Relaxed point defects in Th4TiN5 (Pmmn)

Each is one defect in a periodic cell, named by the atoms that it adds and removes. Nearby atoms may have rearranged, and its site needn't be the most stable one. Unless it was free, the lattice is the bulk crystal's, which may come from another functional.

O in place of one N atom (N49OTh40Ti10), relaxed in r2SCAN:
100
Lattice="-7.0224 -3.8549 0 -17.556 0 0 -14.0448 -3.8549 -23.4119" pbc="T T T"
Ti -34.235 -6.745 -22.779
Ti -30.722 -6.744 -22.782
Ti -27.209 -6.745 -22.782
Ti -23.696 -6.744 -22.78
Ti -20.187 -6.744 -22.775
N -30.721 -4.816 -22.692
N -27.211 -4.817 -22.7
N -23.699 -4.817 -22.7
N -20.188 -4.818 -22.692
N -16.677 -4.817 -22.699
Th -32.477 -4.818 -20.709
Th -28.963 -4.817 -20.709
Th -25.453 -4.816 -20.712
Th -21.944 -4.815 -20.709
Th -18.43 -4.814 -20.709
N -34.23 -6.745 -20.575
N -30.722 -6.747 -20.576
N -27.209 -6.742 -20.576
N -23.7 -6.744 -20.575
N -20.187 -6.744 -20.548
N -28.965 -4.809 -18.203
N -25.454 -4.815 -18.206
N -21.942 -4.822 -18.203
N -18.435 -4.818 -18.203
N -14.915 -4.813 -18.202
Th -34.233 -6.743 -18.097
Th -30.718 -6.741 -18.101
Th -27.211 -6.746 -18.101
Th -23.696 -6.745 -18.097
Th -20.186 -6.743 -18.108
Th -28.954 -4.839 -15.55
Th -21.953 -4.794 -15.55
Th -18.427 -4.784 -15.55
N -27.204 -2.869 -15.554
N -23.678 -2.912 -15.553
N -20.207 -2.866 -15.553
N -16.681 -2.911 -15.554
O -13.164 -2.889 -15.551
Th -25.454 -4.817 -15.549
Th -14.925 -4.849 -15.55
N -28.965 -4.81 -12.958
N -25.454 -4.817 -12.954
N -21.942 -4.824 -12.958
N -18.437 -4.818 -12.958
N -14.915 -4.816 -12.958
Th -23.695 -2.889 -13.007
Th -20.189 -2.89 -13.007
Th -16.674 -2.891 -13.011
Th -13.164 -2.889 -12.998
Th -9.654 -2.888 -13.011
N -23.699 -2.89 -10.453
N -20.185 -2.889 -10.453
N -16.677 -2.89 -10.455
N -13.164 -2.89 -10.494
N -9.651 -2.89 -10.455
Th -28.964 -4.818 -10.405
Th -25.454 -4.817 -10.403
Th -21.943 -4.817 -10.405
Th -18.431 -4.816 -10.405
Th -14.92 -4.818 -10.405
N -25.453 -4.817 -7.855
N -21.944 -4.816 -7.856
N -18.429 -4.815 -7.856
N -14.922 -4.819 -7.856
N -11.408 -4.818 -7.856
Th -23.698 -2.889 -7.864
Th -20.186 -2.891 -7.864
Th -16.674 -2.89 -7.864
Th -13.164 -2.89 -7.869
Th -9.654 -2.891 -7.864
Th -18.432 -0.963 -5.31
Th -14.92 -0.964 -5.312
Th -11.41 -0.964 -5.312
Th -7.898 -0.963 -5.312
Th -4.387 -0.963 -5.312
N -23.698 -2.892 -5.207
N -20.187 -2.892 -5.207
N -16.676 -2.892 -5.207
N -13.164 -2.891 -5.213
N -9.653 -2.891 -5.207
N -18.432 -0.962 -2.835
N -14.92 -0.963 -2.835
N -11.409 -0.963 -2.836
N -7.898 -0.963 -2.835
N -4.386 -0.963 -2.835
Th -20.187 -2.891 -2.696
Th -16.676 -2.891 -2.696
Th -13.165 -2.892 -2.697
Th -9.654 -2.891 -2.696
Th -6.142 -2.891 -2.695
N -21.944 -2.89 -0.709
N -18.431 -2.89 -0.71
N -14.919 -2.89 -0.709
N -11.408 -2.89 -0.711
N -7.895 -2.89 -0.709
Ti -18.43 -0.963 -0.626
Ti -14.921 -0.963 -0.626
Ti -11.409 -0.963 -0.627
Ti -7.896 -0.963 -0.626
Ti -4.387 -0.963 -0.626
